Relaxed structures: Fm-3m YH2(111) on P-3m1 SnS2(0001)

1 cell of YH2(111) on 1 of SnS2(0001), with [01-1] along [11-20]; the film is strained by −0.2% and −0.2% in the plane and +0.2% along its normal. The learned potential PET-MAD placed the film on the substrate, for up to three pairs of terminations. DFT then relaxed up to 6 Å on each side of the interface, with the rest of the substrate held and the rest of the film rigid, and the same atoms of each slab alone.

The interface (8 H, 8 S, 4 Sn and 4 Y atoms), relaxed in r2SCAN+rVV10:
24
Lattice="3.6639 0 0 -1.832 3.1731 0 0 0 46.08" pbc="T T F"
S 1.834 1.06 6.551
Sn 0.002 0.003 8.015
S 0 2.118 9.478
S 1.832 1.058 12.476
Sn 0 0 13.939
S 0 2.115 15.403
S 1.832 1.058 18.404
Sn 0 0 19.867
S 0 2.115 21.331
S 1.825 1.041 24.254
Sn 1.826 3.155 25.702
S -0.006 2.097 27.635
Y 1.828 1.038 29.468
H 1.828 3.153 29.776
H -0.003 2.095 30.474
H 1.83 1.035 31.81
Y 0 2.092 32.65
H 1.831 3.15 33.342
H 0.004 2.09 34.857
Y 1.837 3.146 35.604
H 1.836 1.031 36.38
H 1.835 3.141 37.891
Y 1.838 1.03 38.574
H 0 2.093 39.506

The strained slab of Fm-3m YH2(111) alone (8 H and 4 Y atoms), relaxed in r2SCAN+rVV10:
12
Lattice="3.6639 0 0 -1.832 3.1731 0 0 0 24" pbc="T T F"
H 1.845 3.142 6.647
Y 1.847 1.026 7.597
H 0.014 2.084 8.215
H 1.842 1.029 9.755
Y 0.009 2.088 10.497
H 1.844 3.144 11.27
H 0.003 2.093 12.744
Y 1.836 3.149 13.49
H 1.835 1.034 14.266
H 1.834 3.144 15.777
Y 1.837 1.033 16.46
H -0.001 2.096 17.392
